Relaxed crystal structures

Hf3Zn4Ga4 (Immm), relaxed in r2SCAN:
{"group": "Immm", "cell": {"a": 4.047, "b": 6.527, "c": 13.603}, "sites": [["Hf", "2a", 0, 0, 0], ["Hf", "4j", 0.5, 0, 0.3788], ["Zn", "8l", 0, 0.3078, 0.3335], ["Ga", "4h", 0, 0.1922, 0.5], ["Ga", "4i", 0, 0, 0.2168]]}

Hf3Ag4Ga4 (Immm), relaxed in r2SCAN:
{"group": "Immm", "cell": {"a": 4.14, "b": 6.882, "c": 13.742}, "sites": [["Hf", "2a", 0, 0, 0], ["Hf", "4j", 0.5, 0, 0.3832], ["Ag", "8l", 0, 0.2977, 0.3266], ["Ga", "4h", 0, 0.1898, 0.5], ["Ga", "4i", 0, 0, 0.2137]]}

Hf4ZnGa11 (P4mm), relaxed in r2SCAN:
{"group": "P4mm", "cell": {"a": 3.933, "c": 17.225}, "sites": [["Hf", "1a", 0, 0, 0], ["Hf", "1a", 0, 0, 0.2366], ["Hf", "1b", 0.5, 0.5, 0.5011], ["Hf", "1b", 0.5, 0.5, 0.7362], ["Zn", "1a", 0, 0, 0.7402], ["Ga", "1a", 0, 0, 0.4983], ["Ga", "1b", 0.5, 0.5, 0.2404], ["Ga", "1b", 0.5, 0.5, 0.9878], ["Ga", "2c", 0.5, 0, 0.1173], ["Ga", "2c", 0.5, 0, 0.369], ["Ga", "2c", 0.5, 0, 0.6211], ["Ga", "2c", 0.5, 0, 0.8631]]}

Pd2HfGa (P63/mmc), relaxed in r2SCAN:
{"group": "P6_3/mmc", "cell": {"a": 4.271, "c": 8.49}, "sites": [["Pd", "4f", "1/3", "2/3", 0.5872], ["Hf", "2c", "1/3", "2/3", 0.25], ["Ga", "2a", 0, 0, 0]]}

Pd2HfGa (Fm-3m), relaxed in r2SCAN:
{"group": "Fm-3m", "cell": {"a": 6.37}, "sites": [["Pd", "8c", 0.25, 0.25, 0.25], ["Hf", "4a", 0, 0, 0], ["Ga", "4b", 0.5, 0.5, 0.5]]}
